Relaxed structures: InP/In0.875Al0.125P on AlP0.4375Sb0.5625(001)

Each layer is strained to the substrate's lattice, and an alloy is one quasirandom cell.

A superlattice of the two layers (Al3In45P48), relaxed in r2SCAN:
96
Lattice="8.2845 0 0 0 8.2845 0 0 0 35.1378" pbc="T T T"
In 0.005 0.006 0.706
In 4.137 0.007 0.757
In 0.006 4.137 0.75
In 4.137 4.137 0.77
P 2.058 0.003 2.22
P 6.227 0.004 2.209
P 2.066 4.14 2.24
P 6.219 4.139 2.229
In 2.067 2.067 3.71
In 6.218 2.067 3.704
In 2.067 6.218 3.705
In 6.218 6.218 3.696
P 4.144 2.07 5.181
P 8.283 2.071 5.188
P 4.145 6.216 5.177
P 8.282 6.215 5.184
In 4.143 -0.001 6.66
In 8.283 -0.001 6.663
In 4.143 4.143 6.661
In 8.283 4.144 6.663
P 2.071 0 8.137
P 6.214 0 8.139
P 2.07 4.143 8.143
P 6.215 4.143 8.145
In 2.067 2.067 9.62
In 6.218 2.067 9.621
In 2.067 6.218 9.62
In 6.217 6.218 9.621
P 0 2.059 11.109
P 4.142 2.066 11.09
P 0 6.226 11.109
P 4.142 6.219 11.089
In 4.143 -0.001 12.574
In 8.284 -0.001 12.617
In 4.143 4.143 12.556
In 8.283 4.143 12.568
P 2.076 4.143 14.031
P 6.208 4.144 14.035
P 2.094 8.283 14.08
P 6.19 8.283 14.084
In 2.097 2.093 15.531
In 6.186 2.093 15.535
In 2.097 6.191 15.536
In 6.186 6.191 15.543
P 0.002 2.073 16.962
P 0.003 6.211 16.972
P 4.14 2.179 17.064
P 4.138 6.105 17.074
In 0.005 0.005 18.43
In 4.137 0.004 18.431
In 0.004 4.137 18.435
Al 4.138 4.137 18.442
P 2.173 4.129 19.817
P 6.111 4.137 19.798
P 2.07 0.013 19.905
P 6.214 0.005 19.885
In 6.197 2.091 21.328
In 2.087 6.193 21.322
In 6.197 6.193 21.31
In 2.089 2.092 21.372
P 8.263 2.079 22.822
P 4.147 6.213 22.802
P 8.279 6.203 22.774
P 4.165 2.071 22.85
In 4.168 4.164 24.292
In 8.258 4.163 24.284
In 4.166 8.262 24.296
In 8.258 8.262 24.291
P 2.079 -0.001 25.739
P 2.07 4.143 25.71
P 6.214 4.248 25.807
P 6.201 8.179 25.835
In 2.093 2.088 27.19
In 6.195 2.087 27.187
In 2.09 6.197 27.191
Al 6.197 6.196 27.189
P 8.181 6.212 28.518
P 0.001 2.069 28.614
P 4.248 6.111 28.604
P 4.146 2.172 28.7
Al 4.164 4.163 30.022
In 8.264 4.166 30.032
In 4.164 8.26 30.026
In 8.263 8.257 30.034
P 6.105 4.148 31.418
P 2.178 4.168 31.37
P 2.074 8.264 31.47
P 6.211 8.281 31.52
In 2.094 2.099 32.886
In 6.191 2.099 32.938
In 2.095 6.189 32.931
In 6.191 6.188 32.949
P 0.013 2.095 34.37
P 4.128 2.078 34.419
P 0.006 6.191 34.39
P 4.137 6.209 34.44
